Relaxed point defects in NiRuS4 (P21/c)

Each is one defect in a periodic cell, named by the atoms that it adds and removes. Nearby atoms may have rearranged, and its site needn't be the most stable one. Unless it was free, the lattice is the bulk crystal's, which may come from another functional.

One interstitial B atom (BNi16Ru16S64, net moment 1 μB), relaxed in r2SCAN with the lattice free:
97
Lattice="-0.014 -0.0415 11.3587 -11.3413 -0.0153 -0.1126 5.6759 -11.2766 -16.9402" pbc="T T T"
Ru -2.826 -11.27 -14.16
S 0.65 -10.699 -13.572
S -4.949 -10.595 -13.561
S -2.215 -10.664 -11.964
S 3.445 -10.688 -11.981
Ni -5.648 -11.272 -11.437
Ni 0.007 -11.302 -11.325
Ru -2.817 -8.457 -11.342
Ru 2.853 -8.471 -11.313
S -5.031 -9.038 -10.782
S 0.639 -9.069 -10.735
S -2.246 -9.118 -9.14
S 3.42 -9.099 -9.108
S -0.622 -6.269 -9.052
S -6.296 -6.25 -9.143
Ru -2.849 -11.316 -8.502
Ru 2.807 -11.282 -8.5
Ni -5.67 -8.471 -8.55
Ni -0.006 -8.489 -8.479
Ru -2.848 -5.67 -8.512
Ru 2.841 -5.65 -8.442
S -5.059 -10.686 -7.997
S 0.607 -10.712 -7.892
S -3.427 -7.868 -7.867
S 2.242 -7.844 -7.826
S -7.914 -5.031 -6.356
S -2.265 -10.702 -6.291
S 3.383 -10.631 -6.285
S -6.302 -7.893 -6.294
S -2.255 -5.037 -6.307
S -0.634 -7.903 -6.223
Ni -5.675 -11.219 -5.782
Ru -2.844 -8.498 -5.662
Ni -5.678 -5.665 -5.702
Ru 2.82 -8.479 -5.622
Ni 0.006 -5.679 -5.622
S -5.058 -9.086 -5.1
S -5.052 -3.422 -5.132
S 0.636 -3.418 -5.067
S 0.613 -9.086 -5.046
S -3.432 -6.294 -5.035
S 2.247 -6.276 -4.968
S -2.245 -9.125 -3.457
S -6.299 -6.278 -3.458
S -7.924 -3.47 -3.517
S -2.277 -3.46 -3.514
S 3.424 -9.158 -3.431
S -0.621 -6.256 -3.388
Ni -5.691 -2.837 -2.882
Ni 0.026 -2.845 -2.913
Ni -5.64 -8.504 -2.847
Ni 0.002 -8.499 -2.801
Ru -2.839 -5.659 -2.837
Ru 2.834 -5.663 -2.77
S -5.055 -5.072 -2.272
S -9.113 -2.209 -2.254
S -3.486 -2.186 -2.275
S -3.412 -7.855 -2.188
S 2.252 -7.882 -2.154
S 0.621 -5.052 -2.192
S -0.877 -1.907 -1.068
S -7.928 -5.053 -0.671
S -6.293 -7.912 -0.623
S -0.618 -7.913 -0.554
S -2.233 -5.032 -0.635
S -6.317 -2.253 -0.629
Ni -5.683 -0.011 -0.061
Ni -5.68 -5.681 -0.03
Ru -8.51 -2.85 -0.031
Ru -2.834 -2.813 -0.038
Ni -0.009 -5.694 0.061
S -3.431 -6.304 0.634
S -5.057 -3.452 0.554
B -0.652 -2.301 0.633
S -9.117 -0.637 0.577
S -3.47 -0.616 0.565
S 2.248 -6.325 0.704
S 0.662 -3.572 0.863
S -0.693 -0.929 1.983
S -7.91 -3.488 2.169
S -2.301 -3.547 2.229
S -6.285 -0.621 2.184
Ru -2.861 -0.065 2.742
Ni -5.681 -2.86 2.805
Ni 0.063 -2.963 3.042
S -5.067 -5.103 3.413
S -9.084 -2.22 3.441
S -3.459 -2.237 3.439
S 0.619 -5.158 3.552
S -6.304 -2.269 5.048
S -0.633 -2.261 5.11
Ru -8.505 -2.863 5.627
Ru -2.857 -2.867 5.653
S -9.089 -0.653 6.232
S -3.433 -0.649 6.248
S -0.635 -0.554 7.802
S -6.316 -0.642 7.868
